Relaxed structures: Pm-3m KZnF3(100) on P4/nmm BaHfN2(001)

5 cells of KZnF3(100) on 5 of BaHfN2(001), with [01-2] along [120]; the film is strained by +2.2% and +2.2% in the plane and −1.3% along its normal. The learned potential PET-MAD placed the film on the substrate, for up to three pairs of terminations. DFT then relaxed up to 6 Å on each side of the interface, with the rest of the substrate held and the rest of the film rigid, and the same atoms of each slab alone.

The interface (30 Ba, 75 F, 30 Hf, 25 K, 60 N and 25 Zn atoms), relaxed in r2SCAN+rVV10:
245
Lattice="4.1228 8.2456 0 -8.2456 4.1228 0 0 0 57.6" pbc="T T F"
Ba 0.004 2.057 7.113
Ba -4.119 6.18 7.113
Ba 0.004 6.18 7.113
Ba -4.119 10.303 7.113
Ba 0.004 10.303 7.113
N -6.191 4.116 7.461
N -2.068 4.116 7.461
N 2.055 4.116 7.461
N -2.068 8.239 7.461
N 2.055 8.239 7.461
Hf -6.185 4.12 9.425
Hf -2.062 4.12 9.425
Hf 2.061 4.12 9.425
Hf -2.062 8.243 9.425
Hf 2.061 8.243 9.425
N -2.06 2.059 10.148
N -4.123 4.122 10.146
N 0 4.122 10.146
N -6.183 6.182 10.148
N -2.06 6.182 10.148
N 2.063 6.182 10.148
N -4.123 8.244 10.146
N 0 8.244 10.146
N 4.123 8.244 10.146
N -2.06 10.305 10.148
Hf -4.122 2.061 10.857
Hf 0.001 2.061 10.857
Hf -4.122 6.184 10.857
Hf 0.001 6.184 10.857
Hf -4.122 10.306 10.857
N -4.123 2.061 12.836
N 0 2.061 12.836
N -4.123 6.184 12.836
N 0 6.184 12.836
N -4.123 10.307 12.836
Ba -6.184 4.123 13.054
Ba -2.061 4.123 13.054
Ba 2.061 4.123 13.054
Ba -2.061 8.246 13.054
Ba 2.061 8.246 13.054
Ba -4.123 2.061 15.585
Ba 0 2.061 15.585
Ba -4.123 6.184 15.585
Ba 0 6.184 15.585
Ba -4.123 10.307 15.585
N -6.184 4.123 15.803
N -2.061 4.123 15.803
N 2.061 4.123 15.803
N -2.061 8.246 15.803
N 2.061 8.246 15.803
Hf -6.184 4.123 17.782
Hf -2.061 4.123 17.782
Hf 2.061 4.123 17.782
Hf -2.061 8.246 17.782
Hf 2.061 8.246 17.782
N 0 0 18.497
N -2.061 2.061 18.497
N -4.123 4.123 18.497
N 0 4.123 18.497
N -6.184 6.184 18.497
N -2.061 6.184 18.497
N 2.061 6.184 18.497
N -4.123 8.246 18.497
N 0 8.246 18.497
N -2.061 10.307 18.497
Hf -4.123 2.061 19.212
Hf 0 2.061 19.212
Hf -4.123 6.184 19.212
Hf 0 6.184 19.212
Hf -4.123 10.307 19.212
N -4.123 2.061 21.192
N 0 2.061 21.192
N -4.123 6.184 21.192
N 0 6.184 21.192
N -4.123 10.307 21.192
Ba -6.184 4.123 21.409
Ba -2.061 4.123 21.409
Ba 2.061 4.123 21.409
Ba -2.061 8.246 21.409
Ba 2.061 8.246 21.409
Ba -4.123 2.061 23.941
Ba 0 2.061 23.941
Ba -4.123 6.184 23.941
Ba 0 6.184 23.941
Ba -4.123 10.307 23.941
N -6.184 4.123 24.159
N -2.061 4.123 24.159
N 2.061 4.123 24.159
N -2.061 8.246 24.159
N 2.061 8.246 24.159
Hf -6.175 4.112 26.138
Hf -2.059 4.128 26.135
Hf -6.18 8.243 26.127
Hf -2.053 8.252 26.14
Hf 2.052 8.254 26.13
N -0.003 0.002 26.779
N -2.081 2.071 26.831
N 0 4.141 26.822
N -6.16 6.176 26.803
N 2.034 6.188 26.799
N -4.112 8.23 26.834
N -4.11 4.115 26.865
N -2.055 6.193 26.858
N -0.001 8.259 26.911
N -2.026 10.301 26.899
Hf 0.012 2.066 27.513
Hf -4.143 10.318 27.512
Hf -4.09 2.078 27.634
Hf -4.131 6.166 27.565
Hf 0.009 6.182 27.572
N -0.019 2.055 29.448
N -4.207 10.335 29.444
N -4.122 6.236 29.534
N -3.942 2.054 29.634
N 0.016 6.147 29.553
Ba -2.161 8.296 29.74
Ba -1.898 3.996 29.95
Ba 2.178 8.258 29.903
Ba -6.128 8.319 29.984
Ba -6.471 4.143 30.053
Zn -4.254 6.101 31.406
Zn 0.027 6.179 31.448
Zn -4.128 2.131 31.516
F -2.045 10.137 31.535
F -3.977 4.235 32.002
F -0.441 7.964 32.065
F 1.951 6.161 32.154
F -5.813 6.971 32.159
F -0.888 4.695 32.254
F -2.921 7.243 32.289
F -7.331 4.248 32.434
F 2.339 8.87 32.387
Zn 3.483 7.301 32.838
Zn -2.04 8.899 33.061
F -0.274 10.118 33.413
F -3.712 9.87 33.462
K 0.23 2.352 33.736
K -2.524 5.464 34.577
K -6.078 3.383 34.717
F 0.302 5.15 34.739
F 3.431 7.828 34.734
K 0.733 7.881 34.733
K -5.379 8.525 34.728
F -5.522 5.909 34.765
F -1.962 8.044 34.755
F -1.495 3.8 36.511
F -4.229 4.183 36.564
F -0.542 9.656 36.571
F -3.409 10.023 36.606
F -1.915 0.974 36.691
Zn -3.048 2.587 36.738
Zn 0.24 5.066 36.664
Zn -5.536 5.917 36.689
F 1.96 6.321 36.709
F -3.854 7.144 36.708
Zn 3.555 7.567 36.687
Zn -2.213 8.374 36.695
F 1.463 3.431 36.786
F -7.16 4.632 36.799
F -0.968 6.721 36.819
K -0.152 2.194 38.672
F -3.038 2.606 38.672
K -5.924 3.019 38.672
F 0.26 5.08 38.672
K -2.626 5.492 38.672
F -5.512 5.905 38.672
F 3.558 7.554 38.672
K 0.672 7.966 38.672
F -2.214 8.378 38.672
K -5.1 8.791 38.672
F -1.801 0.957 40.663
Zn -3.038 2.606 40.663
F 1.497 3.431 40.663
F -1.389 3.843 40.663
F -4.275 4.255 40.663
F -7.161 4.668 40.663
Zn 0.26 5.08 40.663
Zn -5.512 5.905 40.663
F 1.909 6.317 40.663
F -0.977 6.729 40.663
F -3.863 7.141 40.663
Zn 3.558 7.554 40.663
Zn -2.214 8.378 40.663
F -0.564 9.615 40.663
F -3.45 10.027 40.663
K -0.152 2.194 42.654
F -3.038 2.606 42.654
K -5.924 3.019 42.654
F 0.26 5.08 42.654
K -2.626 5.492 42.654
F -5.512 5.905 42.654
F 3.558 7.554 42.654
K 0.672 7.966 42.654
F -2.214 8.378 42.654
K -5.1 8.791 42.654
F -1.801 0.957 44.645
Zn -3.038 2.606 44.645
F 1.497 3.431 44.645
F -1.389 3.843 44.645
F -4.275 4.255 44.645
F -7.161 4.668 44.645
Zn 0.26 5.08 44.645
Zn -5.512 5.905 44.645
F 1.909 6.317 44.645
F -0.977 6.729 44.645
F -3.863 7.141 44.645
Zn 3.558 7.554 44.645
Zn -2.214 8.378 44.645
F -0.564 9.615 44.645
F -3.45 10.027 44.645
K -0.153 2.191 46.587
F -3.038 2.607 46.632
K -5.925 3.016 46.587
F 0.26 5.08 46.632
K -2.627 5.489 46.587
F -5.512 5.905 46.632
F 3.558 7.554 46.632
K 0.671 7.963 46.587
F -2.213 8.379 46.632
K -5.101 8.788 46.587
F -1.802 0.959 48.579
Zn -3.041 2.605 48.635
F 1.497 3.432 48.579
F -1.39 3.841 48.578
F -4.275 4.257 48.579
F -7.162 4.665 48.578
Zn 0.257 5.079 48.635
Zn -5.515 5.903 48.635
F 1.908 6.314 48.578
F -0.977 6.731 48.579
F -3.864 7.139 48.578
Zn 3.555 7.552 48.635
Zn -2.216 8.377 48.635
F -0.566 9.613 48.578
F -3.451 10.029 48.579
K -0.151 2.195 50.392
K -5.923 3.02 50.392
K -2.624 5.493 50.392
K 0.674 7.967 50.392
K -5.098 8.792 50.392
F -3.042 2.607 50.594
F 0.256 5.081 50.594
F -5.515 5.905 50.594
F 3.555 7.554 50.594
F -2.217 8.379 50.594

The strained slab of Pm-3m KZnF3(100) alone (75 F, 25 K and 25 Zn atoms), relaxed in r2SCAN+rVV10:
125
Lattice="4.1228 8.2456 0 -8.2456 4.1228 0 0 0 32" pbc="T T F"
F -1.638 0.989 7.044
F 1.66 3.463 7.044
F -1.226 3.875 7.044
F -4.112 4.287 7.044
F -6.998 4.7 7.044
F 2.072 6.349 7.044
F -0.814 6.761 7.044
F -3.7 7.173 7.044
F -0.402 9.647 7.044
F -3.288 10.059 7.044
Zn -2.875 2.638 7.115
Zn 0.423 5.112 7.115
Zn -5.349 5.936 7.115
Zn 3.721 7.585 7.115
Zn -2.051 8.41 7.115
K 0.012 2.226 9
K -5.76 3.051 9
K -2.462 5.524 9
K 0.836 7.998 9
K -4.936 8.823 9
F -2.876 2.637 9.069
F 0.423 5.111 9.069
F -5.349 5.935 9.069
F 3.721 7.585 9.069
F -2.051 8.409 9.069
F -1.638 0.988 11.042
F 1.66 3.461 11.042
F -1.225 3.874 11.042
F -4.111 4.286 11.042
F -6.997 4.698 11.042
F 2.073 6.347 11.042
F -0.813 6.76 11.042
F -3.699 7.172 11.042
F -0.401 9.646 11.042
F -3.287 10.058 11.042
Zn -2.875 2.637 11.056
Zn 0.424 5.111 11.056
Zn -5.348 5.935 11.056
Zn 3.722 7.584 11.056
Zn -2.05 8.409 11.056
K 0.012 2.225 13.033
F -2.874 2.637 13.033
K -5.76 3.049 13.033
F 0.425 5.111 13.033
K -2.461 5.523 13.033
F -5.347 5.935 13.033
F 3.723 7.584 13.033
K 0.837 7.997 13.033
F -2.049 8.409 13.033
K -4.935 8.821 13.033
F -1.637 0.988 15.024
Zn -2.874 2.637 15.024
F 1.661 3.461 15.024
F -1.225 3.874 15.024
F -4.111 4.286 15.024
F -6.997 4.698 15.024
Zn 0.425 5.111 15.024
Zn -5.347 5.935 15.024
F 2.074 6.347 15.024
F -0.812 6.76 15.024
F -3.698 7.172 15.024
Zn 3.723 7.584 15.024
Zn -2.049 8.409 15.024
F -0.4 9.646 15.024
F -3.286 10.058 15.024
K 0.012 2.225 17.015
F -2.874 2.637 17.015
K -5.76 3.049 17.015
F 0.425 5.111 17.015
K -2.461 5.523 17.015
F -5.347 5.935 17.015
F 3.723 7.584 17.015
K 0.837 7.997 17.015
F -2.049 8.409 17.015
K -4.935 8.821 17.015
F -1.637 0.988 19.006
Zn -2.874 2.637 19.006
F 1.661 3.461 19.006
F -1.225 3.874 19.006
F -4.111 4.286 19.006
F -6.997 4.698 19.006
Zn 0.425 5.111 19.006
Zn -5.347 5.935 19.006
F 2.074 6.347 19.006
F -0.812 6.76 19.006
F -3.698 7.172 19.006
Zn 3.723 7.584 19.006
Zn -2.049 8.409 19.006
F -0.4 9.646 19.006
F -3.286 10.058 19.006
K 0.011 2.222 20.947
K -5.761 3.046 20.947
K -2.462 5.52 20.947
K 0.836 7.994 20.947
K -4.936 8.818 20.947
F -2.874 2.637 20.992
F 0.425 5.111 20.992
F -5.347 5.935 20.992
F 3.723 7.584 20.992
F -2.049 8.409 20.992
F -1.637 0.989 22.939
F 1.661 3.463 22.939
F -1.226 3.871 22.939
F -4.111 4.287 22.939
F -6.998 4.696 22.939
F 2.072 6.345 22.939
F -0.812 6.761 22.939
F -3.7 7.17 22.939
F -0.401 9.643 22.939
F -3.286 10.059 22.939
Zn -2.877 2.635 22.995
Zn 0.422 5.109 22.995
Zn -5.35 5.934 22.995
Zn 3.72 7.583 22.995
Zn -2.052 8.407 22.995
K 0.014 2.226 24.753
K -5.758 3.05 24.753
K -2.46 5.524 24.753
K 0.838 7.998 24.753
K -4.934 8.822 24.753
F -2.877 2.637 24.955
F 0.421 5.111 24.955
F -5.351 5.936 24.955
F 3.719 7.585 24.955
F -2.053 8.409 24.955

The interface (30 Ba, 75 F, 30 Hf, 25 K, 60 N and 25 Zn atoms), relaxed in r2SCAN+rVV10:
245
Lattice="4.1228 8.2456 0 -8.2456 4.1228 0 0 0 57.6" pbc="T T F"
Ba 0.004 2.057 7.105
Ba -4.119 6.18 7.105
Ba 0.004 6.18 7.105
Ba -4.119 10.303 7.105
Ba 0.004 10.303 7.105
N -6.191 4.116 7.454
N -2.068 4.116 7.454
N 2.055 4.116 7.454
N -2.068 8.239 7.454
N 2.055 8.239 7.454
Hf -6.185 4.12 9.418
Hf -2.062 4.12 9.418
Hf 2.061 4.12 9.418
Hf -2.062 8.243 9.418
Hf 2.061 8.243 9.418
N -2.06 2.059 10.14
N -4.123 4.122 10.138
N 0 4.122 10.138
N -6.183 6.182 10.14
N -2.06 6.182 10.14
N 2.063 6.182 10.14
N -4.123 8.244 10.138
N 0 8.244 10.138
N 4.123 8.244 10.138
N -2.06 10.305 10.14
Hf -4.122 2.061 10.85
Hf 0.001 2.061 10.85
Hf -4.122 6.184 10.85
Hf 0.001 6.184 10.85
Hf -4.122 10.306 10.85
N -4.123 2.061 12.829
N 0 2.061 12.829
N -4.123 6.184 12.829
N 0 6.184 12.829
N -4.123 10.307 12.829
Ba -6.184 4.123 13.046
Ba -2.061 4.123 13.046
Ba 2.061 4.123 13.046
Ba -2.061 8.246 13.046
Ba 2.061 8.246 13.046
Ba -4.123 2.061 15.578
Ba 0 2.061 15.578
Ba -4.123 6.184 15.578
Ba 0 6.184 15.578
Ba -4.123 10.307 15.578
N -6.184 4.123 15.795
N -2.061 4.123 15.795
N 2.061 4.123 15.795
N -2.061 8.246 15.795
N 2.061 8.246 15.795
Hf -6.184 4.123 17.775
Hf -2.061 4.123 17.775
Hf 2.061 4.123 17.775
Hf -2.061 8.246 17.775
Hf 2.061 8.246 17.775
N 0 0 18.49
N -2.061 2.061 18.49
N -4.123 4.123 18.49
N 0 4.123 18.49
N -6.184 6.184 18.49
N -2.061 6.184 18.49
N 2.061 6.184 18.49
N -4.123 8.246 18.49
N 0 8.246 18.49
N -2.061 10.307 18.49
Hf -4.123 2.061 19.204
Hf 0 2.061 19.204
Hf -4.123 6.184 19.204
Hf 0 6.184 19.204
Hf -4.123 10.307 19.204
N -4.123 2.061 21.184
N 0 2.061 21.184
N -4.123 6.184 21.184
N 0 6.184 21.184
N -4.123 10.307 21.184
Ba -6.184 4.123 21.402
Ba -2.061 4.123 21.402
Ba 2.061 4.123 21.402
Ba -2.061 8.246 21.402
Ba 2.061 8.246 21.402
Ba -4.123 2.061 23.933
Ba 0 2.061 23.933
Ba -4.123 6.184 23.933
Ba 0 6.184 23.933
Ba -4.123 10.307 23.933
N -6.184 4.123 24.151
N -2.061 4.123 24.151
N 2.061 4.123 24.151
N -2.061 8.246 24.151
N 2.061 8.246 24.151
Hf -6.181 4.124 26.133
Hf -2.063 4.119 26.133
Hf 2.059 4.124 26.112
Hf 2.055 8.248 26.133
Hf -2.062 8.252 26.132
N -0.002 0.003 26.825
N 0 4.115 26.812
N -6.178 6.188 26.809
N -2.063 6.185 26.824
N 2.05 6.185 26.808
N -4.126 8.256 26.805
N -2.063 2.056 26.885
N -4.117 4.126 26.88
N -0.009 8.247 26.881
N -2.065 10.316 26.876
Hf -4.129 2.064 27.576
Hf 0.03 2.063 27.559
Hf -4.127 6.219 27.556
Hf -0.002 6.155 27.557
Hf -4.157 10.307 27.554
N 0.108 1.974 29.522
N -0.085 6.08 29.52
N -4.037 6.302 29.516
N -4.238 10.39 29.514
N -4.131 2.068 29.558
Ba -6.324 3.872 29.844
Ba 2.051 4.136 29.812
Ba -2.327 4.25 29.832
Ba -1.82 8.114 29.837
Ba 2.18 8.501 29.824
F -1.459 1.427 32.538
F 1.995 4.164 32.536
F -3.498 4.813 32.538
F -0.739 7.607 32.536
F -2.785 11.038 32.536
K -4.177 2.096 32.657
K -6.87 5.539 32.721
K -3.494 7.699 32.737
K -0.754 4.759 32.75
K 2.558 6.92 32.763
Zn -1.353 1.653 34.5
F 0.306 2.958 34.507
Zn 1.997 4.158 34.527
Zn -3.742 4.936 34.494
F 0.788 5.847 34.516
F -5.048 6.595 34.495
Zn -0.521 7.51 34.501
F -4.564 9.491 34.503
Zn -2.903 10.8 34.494
F -0.071 0.039 34.578
F -2.507 3.299 34.605
F -5.389 3.781 34.602
F -2.131 6.226 34.579
F 1.133 8.661 34.593
F -1.752 9.146 34.588
F -1.286 1.672 36.504
K -4.193 2.103 36.547
F 1.998 4.159 36.493
K -0.906 4.575 36.545
F -3.766 5.01 36.502
K -6.663 5.387 36.541
K 2.407 7.06 36.547
F -0.497 7.446 36.504
K -3.356 7.874 36.543
F -2.974 10.771 36.501
F -0.068 0.04 38.485
Zn -1.305 1.689 38.485
F 0.344 2.926 38.485
F -2.542 3.338 38.485
F -5.428 3.75 38.485
Zn 1.993 4.163 38.485
Zn -3.779 4.987 38.485
F 0.756 5.812 38.485
F -2.13 6.224 38.485
F -5.016 6.636 38.485
Zn -0.481 7.461 38.485
F 1.168 8.698 38.485
F -1.718 9.11 38.485
F -4.604 9.522 38.485
Zn -2.954 10.759 38.485
F -1.305 1.689 40.476
K -4.191 2.101 40.476
F 1.993 4.163 40.476
K -0.893 4.575 40.476
F -3.779 4.987 40.476
K -6.665 5.399 40.476
K 2.405 7.049 40.476
F -0.481 7.461 40.476
K -3.367 7.873 40.476
F -2.954 10.759 40.476
F -0.068 0.04 42.467
Zn -1.305 1.689 42.467
F 0.344 2.926 42.467
F -2.542 3.338 42.467
F -5.428 3.75 42.467
Zn 1.993 4.163 42.467
Zn -3.779 4.987 42.467
F 0.756 5.812 42.467
F -2.13 6.224 42.467
F -5.016 6.636 42.467
Zn -0.481 7.461 42.467
F 1.168 8.698 42.467
F -1.718 9.11 42.467
F -4.604 9.522 42.467
Zn -2.954 10.759 42.467
F -1.305 1.689 44.458
K -4.191 2.101 44.458
F 1.993 4.163 44.458
K -0.893 4.575 44.458
F -3.779 4.987 44.458
K -6.665 5.399 44.458
K 2.405 7.049 44.458
F -0.481 7.461 44.458
K -3.367 7.873 44.458
F -2.954 10.759 44.458
F -0.071 0.041 46.441
Zn -1.308 1.689 46.44
F 0.344 2.926 46.441
F -2.545 3.339 46.441
F -5.428 3.75 46.441
Zn 1.99 4.162 46.44
Zn -3.782 4.987 46.44
F 0.754 5.813 46.441
F -2.13 6.224 46.441
F -5.018 6.638 46.441
Zn -0.483 7.461 46.44
F 1.168 8.698 46.441
F -1.72 9.111 46.441
F -4.604 9.522 46.441
Zn -2.957 10.759 46.44
F -1.307 1.688 48.423
F 1.991 4.162 48.423
F -3.781 4.986 48.423
F -0.482 7.46 48.423
F -2.956 10.758 48.423
K -4.194 2.102 48.498
K -0.896 4.576 48.498
K -6.668 5.401 48.498
K 2.403 7.05 48.498
K -3.369 7.874 48.498
F -0.071 0.044 50.445
Zn -1.31 1.689 50.389
F 0.339 2.926 50.444
F -2.544 3.342 50.445
F -5.433 3.75 50.444
Zn 1.988 4.163 50.389
Zn -3.784 4.987 50.389
F 0.754 5.816 50.445
F -2.134 6.224 50.444
F -5.018 6.64 50.445
Zn -0.486 7.461 50.389
F 1.164 8.698 50.444
F -1.72 9.114 50.445
F -4.608 9.522 50.444
Zn -2.959 10.759 50.389

The strained slab of Pm-3m KZnF3(100) alone (75 F, 25 K and 25 Zn atoms), relaxed in r2SCAN+rVV10:
125
Lattice="4.1228 8.2456 0 -8.2456 4.1228 0 0 0 32" pbc="T T F"
F -1.317 1.694 7.047
F 1.982 4.167 7.047
F -3.79 4.992 7.047
F -0.492 7.465 7.047
F -2.966 10.764 7.047
K -4.2 2.106 7.248
K -0.902 4.58 7.248
K -6.674 5.404 7.248
K 2.396 7.053 7.248
K -3.375 7.878 7.248
Zn -1.316 1.692 9.005
Zn 1.982 4.166 9.005
Zn -3.79 4.99 9.005
Zn -0.492 7.464 9.005
Zn -2.965 10.762 9.005
F -0.078 0.045 9.059
F 0.336 2.929 9.059
F -2.552 3.343 9.059
F -5.436 3.753 9.059
F 0.747 5.817 9.059
F -2.138 6.227 9.059
F -5.025 6.641 9.059
F 1.16 8.7 9.059
F -1.727 9.115 9.059
F -4.612 9.525 9.059
F -1.314 1.692 11.007
F 1.984 4.166 11.007
F -3.788 4.991 11.007
F -0.49 7.464 11.007
F -2.963 10.762 11.007
K -4.199 2.106 11.052
K -0.9 4.579 11.052
K -6.672 5.404 11.052
K 2.398 7.053 11.052
K -3.374 7.878 11.052
F -0.077 0.044 12.994
Zn -1.314 1.694 12.994
F 0.335 2.93 12.994
F -2.55 3.343 12.994
F -5.436 3.755 12.994
Zn 1.985 4.167 12.994
Zn -3.787 4.992 12.994
F 0.748 5.816 12.994
F -2.138 6.229 12.994
F -5.024 6.641 12.994
Zn -0.489 7.465 12.994
F 1.16 8.702 12.994
F -1.726 9.115 12.994
F -4.612 9.527 12.994
Zn -2.963 10.764 12.994
F -1.314 1.694 14.985
K -4.2 2.106 14.985
F 1.985 4.167 14.985
K -0.901 4.58 14.985
F -3.787 4.992 14.985
K -6.673 5.404 14.985
K 2.397 7.053 14.985
F -0.489 7.465 14.985
K -3.375 7.878 14.985
F -2.963 10.764 14.985
F -0.077 0.044 16.976
Zn -1.314 1.694 16.976
F 0.335 2.93 16.976
F -2.55 3.343 16.976
F -5.436 3.755 16.976
Zn 1.985 4.167 16.976
Zn -3.787 4.992 16.976
F 0.748 5.816 16.976
F -2.138 6.229 16.976
F -5.024 6.641 16.976
Zn -0.489 7.465 16.976
F 1.16 8.702 16.976
F -1.726 9.115 16.976
F -4.612 9.527 16.976
Zn -2.963 10.764 16.976
F -1.314 1.694 18.966
K -4.2 2.106 18.966
F 1.985 4.167 18.966
K -0.901 4.58 18.966
F -3.787 4.992 18.966
K -6.673 5.404 18.966
K 2.397 7.053 18.966
F -0.489 7.465 18.966
K -3.375 7.878 18.966
F -2.963 10.764 18.966
F -0.079 0.046 20.949
Zn -1.316 1.694 20.948
F 0.335 2.93 20.95
F -2.553 3.344 20.949
F -5.437 3.755 20.95
Zn 1.982 4.167 20.948
Zn -3.79 4.992 20.948
F 0.745 5.817 20.949
F -2.139 6.229 20.95
F -5.027 6.642 20.949
Zn -0.492 7.465 20.948
F 1.16 8.702 20.95
F -1.728 9.116 20.949
F -4.612 9.527 20.95
Zn -2.965 10.764 20.948
F -1.315 1.693 22.932
F 1.983 4.166 22.932
F -3.789 4.991 22.932
F -0.491 7.465 22.932
F -2.965 10.763 22.932
K -4.202 2.107 23.006
K -0.904 4.58 23.006
K -6.676 5.405 23.006
K 2.394 7.054 23.006
K -3.378 7.879 23.006
Zn -1.319 1.694 24.897
Zn 1.98 4.168 24.897
Zn -3.792 4.992 24.897
Zn -0.494 7.466 24.897
Zn -2.968 10.764 24.897
F -0.079 0.048 24.953
F 0.331 2.93 24.952
F -2.553 3.347 24.953
F -5.441 3.755 24.952
F 0.745 5.82 24.953
F -2.143 6.229 24.952
F -5.026 6.645 24.953
F 1.156 8.702 24.952
F -1.728 9.119 24.953
F -4.616 9.527 24.952
